Relaxed structures from a DFT study of atomic Si adsorbed on Co(0001)

They can include metastable forms and reference structures, such as a clean host or a free molecule. Learned potentials proposed many of the starting structures, and made any amorphous part.

A slab (Co64Si, net moment 102.6 μB), relaxed in rev-vdW-DF2 with the first 32 atoms held:
65
Lattice="9.913 0 0 -4.9565 8.5849 0 0 0 20" pbc="T T F"
Co 0 1.431 6
Co 2.478 1.431 6
Co 4.957 1.431 6
Co 7.435 1.431 6
Co -1.239 3.577 6
Co 1.239 3.577 6
Co 3.717 3.577 6
Co 6.196 3.577 6
Co -2.478 5.723 6
Co 0 5.723 6
Co 2.478 5.723 6
Co 4.957 5.723 6
Co -3.717 7.87 6
Co -1.239 7.87 6
Co 1.239 7.87 6
Co 3.717 7.87 6
Co 1.239 0.715 8.001
Co 3.717 0.715 8.001
Co 6.196 0.715 8.001
Co 8.674 0.715 8.001
Co 0 2.862 8.001
Co 2.478 2.862 8.001
Co 4.957 2.862 8.001
Co 7.435 2.862 8.001
Co -1.239 5.008 8.001
Co 1.239 5.008 8.001
Co 3.717 5.008 8.001
Co 6.196 5.008 8.001
Co -2.478 7.154 8.001
Co 0 7.154 8.001
Co 2.478 7.154 8.001
Co 4.957 7.154 8.001
Co 2.474 1.422 10.029
Co 4.972 1.423 10.027
Co 7.442 1.429 10.048
Co -1.233 3.572 10.048
Co 1.244 3.573 10.035
Co 3.723 3.571 10.034
Co 6.202 3.574 10.034
Co -2.464 5.714 10.027
Co -0.002 5.715 10.027
Co 2.482 5.721 10.034
Co 4.965 5.721 10.034
Co -3.712 7.877 10.029
Co 1.245 7.875 10.027
Co 3.723 7.868 10.035
Co 0.005 1.428 10.05
Co -1.234 7.867 10.052
Co 1.249 0.71 11.992
Co 6.195 0.711 11.989
Co 8.678 0.71 11.981
Co 3.723 0.783 11.99
Co 0.007 2.861 11.981
Co 2.48 2.863 11.972
Co 4.962 2.864 11.971
Co 7.435 2.861 11.979
Co -1.236 5.011 11.989
Co 1.244 5.004 11.971
Co 3.721 5.006 11.971
Co 6.197 5.002 11.971
Co -2.534 7.115 11.99
Co 0.06 7.12 11.989
Co 2.484 7.152 11.971
Co 4.957 7.152 11.971
Si -1.238 7.868 13.66

A slab (Co64Si, net moment 103 μB), relaxed in rev-vdW-DF2 with the first 32 atoms held:
65
Lattice="9.913 0 0 -4.9565 8.5849 0 0 0 20" pbc="T T F"
Co 0 1.431 6
Co 2.478 1.431 6
Co 4.957 1.431 6
Co 7.435 1.431 6
Co -1.239 3.577 6
Co 1.239 3.577 6
Co 3.717 3.577 6
Co 6.196 3.577 6
Co -2.478 5.723 6
Co 0 5.723 6
Co 2.478 5.723 6
Co 4.957 5.723 6
Co -3.717 7.87 6
Co -1.239 7.87 6
Co 1.239 7.87 6
Co 3.717 7.87 6
Co 1.239 0.715 8.001
Co 3.717 0.715 8.001
Co 6.196 0.715 8.001
Co 8.674 0.715 8.001
Co 0 2.862 8.001
Co 2.478 2.862 8.001
Co 4.957 2.862 8.001
Co 7.435 2.862 8.001
Co -1.239 5.008 8.001
Co 1.239 5.008 8.001
Co 3.717 5.008 8.001
Co 6.196 5.008 8.001
Co -2.478 7.154 8.001
Co 0 7.154 8.001
Co 2.478 7.154 8.001
Co 4.957 7.154 8.001
Co 0.001 1.43 10.026
Co 2.483 1.427 10.044
Co 4.969 1.43 10.025
Co 7.441 1.427 10.045
Co -1.233 3.573 10.045
Co 1.246 3.575 10.04
Co 3.723 3.575 10.04
Co 6.202 3.573 10.042
Co -2.471 5.713 10.025
Co 0.008 5.72 10.04
Co 2.485 5.72 10.04
Co 4.961 5.72 10.04
Co -3.711 7.867 10.044
Co -1.233 7.866 10.043
Co 1.246 7.864 10.04
Co 3.723 7.865 10.04
Co 1.214 0.73 12.007
Co 3.752 0.734 12.003
Co 6.198 0.713 11.979
Co 8.68 0.712 11.979
Co 0.006 2.858 11.979
Co 2.482 2.857 11.995
Co 4.959 2.859 11.976
Co 7.439 2.859 11.986
Co -1.235 5.007 11.979
Co 1.243 5.006 11.978
Co 3.721 5.006 11.979
Co 6.199 5.007 11.976
Co -2.477 7.116 12.003
Co 0 7.154 11.995
Co 2.482 7.152 11.978
Co 4.962 7.153 11.995
Si -2.467 8.578 13.721
